Relaxed surfaces of Ca4IrO6 (R-3c)

Miller indices refer to the conventional cell with roughly a = 9.3 Å, c = 11.2 Å. A slab's termination, or an adsorbate's site, needn't be the most stable one. Unless it was free, the lattice is the bulk crystal's, which may come from another functional.

A (11-20) slab (16 Ca, 4 Ir and 24 O atoms, net moment 4 μB), relaxed in r2SCAN:
44
Lattice="6.5139 0 0 -0.1811 9.1703 0 0 0 23.1012" pbc="T T F"
O 0.272 5.8 7.634
O 2.569 8.127 7.633
Ca 0.838 0.724 7.802
Ca 2.176 4.038 7.802
Ca 4.677 6.964 8.134
O 2.762 1.834 8.242
O 0.257 2.925 8.25
O 5.27 0.071 8.585
O 4.258 4.691 8.586
Ca 4.764 2.381 9.021
Ir 3.268 0.079 9.172
Ir 6.262 4.683 9.174
Ca 1.419 6.967 9.208
O 1.343 0.008 9.893
O 1.671 4.754 9.895
O 5.911 6.355 10.242
O 3.437 7.581 10.245
Ca 1.507 2.381 10.606
O 3.745 1.194 10.797
O 5.779 3.572 10.798
Ca 3.798 5.261 10.938
Ca 5.549 8.671 10.935
Ca 0.54 5.263 12.166
Ca 2.291 8.673 12.163
O 0.491 1.192 12.303
O 2.525 3.57 12.304
Ca 4.763 2.383 12.495
O 2.652 6.354 12.856
O 0.178 7.579 12.859
O 4.599 0.01 13.206
O 4.927 4.756 13.208
Ir 0.008 0.081 13.927
Ir 3.002 4.685 13.929
Ca 4.67 6.968 13.893
Ca 1.506 2.383 14.08
O 2.012 0.073 14.515
O 1 4.693 14.517
O 6.013 1.839 14.851
O 3.508 2.93 14.859
Ca 1.412 6.97 14.967
Ca 4.094 0.726 15.299
Ca 5.432 4.04 15.299
O 3.52 5.807 15.468
O 5.817 8.134 15.467

A (11-20) slab with H added as an adsorbate (16 Ca, 1 H, 4 Ir and 24 O atoms, net moment 3 μB), relaxed in r2SCAN with the first 22 atoms held:
45
Lattice="6.5139 0 0 -0.1811 9.1703 0 0 0 23.1012" pbc="T T F"
O 0.272 5.8 6.384
O 2.569 8.127 6.383
Ca 0.838 0.724 6.552
Ca 2.176 4.038 6.552
Ca 4.677 6.964 6.884
O 2.762 1.834 6.992
O 0.257 2.925 7
O 5.27 0.071 7.335
O 4.258 4.691 7.336
Ca 4.764 2.381 7.771
Ir 3.268 0.079 7.922
Ir 6.262 4.683 7.924
Ca 1.419 6.967 7.958
O 1.343 0.008 8.643
O 1.671 4.754 8.645
O 5.911 6.355 8.992
O 3.437 7.581 8.995
Ca 1.507 2.381 9.356
O 3.745 1.194 9.547
O 5.779 3.572 9.548
Ca 3.798 5.261 9.688
Ca 5.549 8.671 9.685
Ca 0.553 5.253 10.908
Ca 2.286 8.669 10.895
O 0.492 1.192 11.046
O 2.562 3.568 11.058
Ca 4.76 2.391 11.229
O 2.634 6.398 11.63
O 0.127 7.555 11.594
O 4.594 0.019 11.951
O 4.959 4.758 11.982
Ca 4.635 6.963 12.625
Ir 6.508 0.08 12.665
Ir 3.01 4.673 12.699
Ca 1.549 2.368 12.818
O 2.001 0.07 13.251
O 1.032 4.671 13.327
O 6.041 1.831 13.606
Ca 1.316 7.003 13.602
O 3.508 2.921 13.724
Ca 5.506 3.955 14.01
Ca 4.101 0.731 14.055
O 5.759 8.11 14.207
O 3.489 5.835 14.403
H 3.115 5.328 15.131

A (11-20) slab (16 Ca, 4 Ir and 24 O atoms, net moment 4 μB), relaxed in HSE06+D4 with the first 22 atoms held:
44
Lattice="6.5139 0 0 -0.1811 9.1703 0 0 0 23.1012" pbc="T T F"
O 0.272 5.8 6.384
O 2.569 8.127 6.383
Ca 0.838 0.724 6.552
Ca 2.176 4.038 6.552
Ca 4.677 6.964 6.884
O 2.762 1.834 6.992
O 0.257 2.925 7
O 5.27 0.071 7.335
O 4.258 4.691 7.336
Ca 4.764 2.381 7.771
Ir 3.268 0.079 7.922
Ir 6.262 4.683 7.924
Ca 1.419 6.967 7.958
O 1.343 0.008 8.643
O 1.671 4.754 8.645
O 5.911 6.355 8.992
O 3.437 7.581 8.995
Ca 1.507 2.381 9.356
O 3.745 1.194 9.547
O 5.779 3.572 9.548
Ca 3.798 5.261 9.688
Ca 5.549 8.671 9.685
Ca 0.54 5.265 10.894
Ca 2.293 8.668 10.893
O 0.477 1.198 11.037
O 2.535 3.568 11.037
Ca 4.764 2.382 11.221
O 2.651 6.339 11.583
O 0.181 7.596 11.58
O 4.921 4.767 11.939
O 4.427 9.168 11.94
Ir 0.012 0.081 12.646
Ir 3.003 4.684 12.647
Ca 4.673 6.967 12.617
Ca 1.507 2.383 12.798
O 2.011 0.079 13.22
O 1.004 4.686 13.223
O 6.019 1.827 13.565
O 3.509 2.937 13.565
Ca 1.415 6.967 13.673
Ca 4.087 0.737 13.997
Ca 5.441 4.029 13.998
O 3.506 5.806 14.167
O 5.844 8.126 14.165

A (11-20) slab with H added as an adsorbate (16 Ca, 1 H, 4 Ir and 24 O atoms, net moment 3 μB), relaxed in HSE06+D4 with the first 22 atoms held:
45
Lattice="6.5139 0 0 -0.1811 9.1703 0 0 0 23.1012" pbc="T T F"
O 0.272 5.8 6.384
O 2.569 8.127 6.383
Ca 0.838 0.724 6.552
Ca 2.176 4.038 6.552
Ca 4.677 6.964 6.884
O 2.762 1.834 6.992
O 0.257 2.925 7
O 5.27 0.071 7.335
O 4.258 4.691 7.336
Ca 4.764 2.381 7.771
Ir 3.268 0.079 7.922
Ir 6.262 4.683 7.924
Ca 1.419 6.967 7.958
O 1.343 0.008 8.643
O 1.671 4.754 8.645
O 5.911 6.355 8.992
O 3.437 7.581 8.995
Ca 1.507 2.381 9.356
O 3.745 1.194 9.547
O 5.779 3.572 9.548
Ca 3.798 5.261 9.688
Ca 5.549 8.671 9.685
Ca 0.561 5.245 10.892
Ca 2.292 8.671 10.878
O 0.489 1.188 11.041
O 2.567 3.558 11.04
Ca 4.746 2.4 11.208
O 2.639 6.405 11.6
O 0.127 7.58 11.568
O 4.607 0.018 11.93
O 4.96 4.772 11.952
Ir 0 0.087 12.636
Ca 4.638 6.96 12.579
Ir 3.015 4.677 12.665
Ca 1.561 2.382 12.799
O 1.999 0.075 13.213
O 1.03 4.675 13.28
Ca 1.332 6.993 13.545
O 6.056 1.822 13.571
O 3.518 2.92 13.686
Ca 4.095 0.742 14.005
Ca 5.512 3.95 13.951
O 5.782 8.121 14.141
O 3.484 5.852 14.348
H 3.15 5.348 15.092
